Relaxed point defects in Li3Mn3O8 (R-3m)

Each is one defect in a periodic cell, named by the atoms that it adds and removes. Nearby atoms may have rearranged, and its site needn't be the most stable one. Unless it was free, the lattice is the bulk crystal's, which may come from another functional.

One O vacancy (Li18Mn18O47, net moment 50 μB), relaxed in r2SCAN:
83
Lattice="5.6692 -6.5463 -4.7625 -2.8346 8.1828 -4.7625 5.6692 6.5463 4.7625" pbc="T T T"
O 2.811 3.145 -8.186
Mn 2.859 0.019 -7.14
Mn 4.238 2.474 -7.143
O 1.273 4.206 -6.316
O 4.341 4.047 -6.152
O 4.142 -0.887 -6.13
O 2.807 1.67 -6.134
O 5.642 1.776 -6.136
Li 5.656 0.014 -5.444
Li 2.832 4.909 -5.413
Li 5.654 3.291 -4.773
Li 2.904 8.236 -4.669
Li 5.951 -3.43 -4.259
Li 2.882 1.631 -4.119
Li 5.671 6.54 -4.104
Li -0.01 6.537 -4.035
O 7.195 -2.37 -3.42
O 3.02 -0.283 -3.391
O 5.622 0.058 -3.364
O 1.331 2.49 -3.411
O 4.388 2.513 -3.352
O 6.997 2.529 -3.388
O 0.012 4.745 -3.416
O 5.675 4.779 -3.385
O 2.835 4.899 -3.415
O 8.51 4.93 -3.398
O -1.542 7.446 -3.388
O 1.538 7.434 -3.4
O 4.137 7.412 -3.389
O 7.184 7.445 -3.396
O -0.011 9.825 -3.403
O 5.583 9.835 -3.366
O 2.84 9.685 -3.349
Mn 7.101 -0.802 -2.439
Mn 5.759 1.726 -2.404
Mn -1.408 4.087 -2.395
Mn 1.424 4.058 -2.405
Mn 4.258 4.109 -2.371
Mn 7.101 4.146 -2.366
Mn 2.779 6.509 -2.365
Mn 4.212 8.892 -2.39
Mn 1.393 8.997 -2.366
Mn 7.07 8.985 -2.446
Mn 1.432 -0.826 -2.348
Mn 4.247 -0.576 -2.181
Mn 5.449 11.342 -2.183
O 5.51 -1.567 -1.542
O 8.489 -1.624 -1.383
O 1.352 0.719 -1.409
O 6.938 0.722 -1.351
O 10.065 0.728 -1.393
O 0.01 3.245 -1.381
O 2.839 3.407 -1.376
O 8.515 3.422 -1.367
O 1.508 5.644 -1.386
O 4.122 5.67 -1.382
O 7.197 5.689 -1.364
O 5.674 8.367 -1.354
O 1.279 10.571 -1.366
O 2.845 -1.641 -1.322
O 4.343 0.813 -1.267
O 5.698 3.302 -1.345
O 2.81 8.149 -1.346
O 4.293 10.572 -1.266
Li 8.505 1.628 -0.707
Li 5.656 6.57 -0.698
Li 2.755 1.697 -0.596
Li 2.702 11.507 -0.584
Li 8.44 4.958 -0.133
Li 2.838 4.912 -0.008
Li 5.68 9.718 0.091
Li 5.686 3.251 0.666
Li 2.85 8.179 0.668
O 5.713 6.507 1.338
O 7.429 4.079 1.367
O 4.147 4.15 1.366
O 2.825 6.42 1.364
O 4.373 9.047 1.363
Mn 5.669 8.162 2.348
Mn 2.833 3.277 2.376
Mn 4.262 5.715 2.356
O 5.715 5.011 3.351
Li 5.679 6.53 4.75
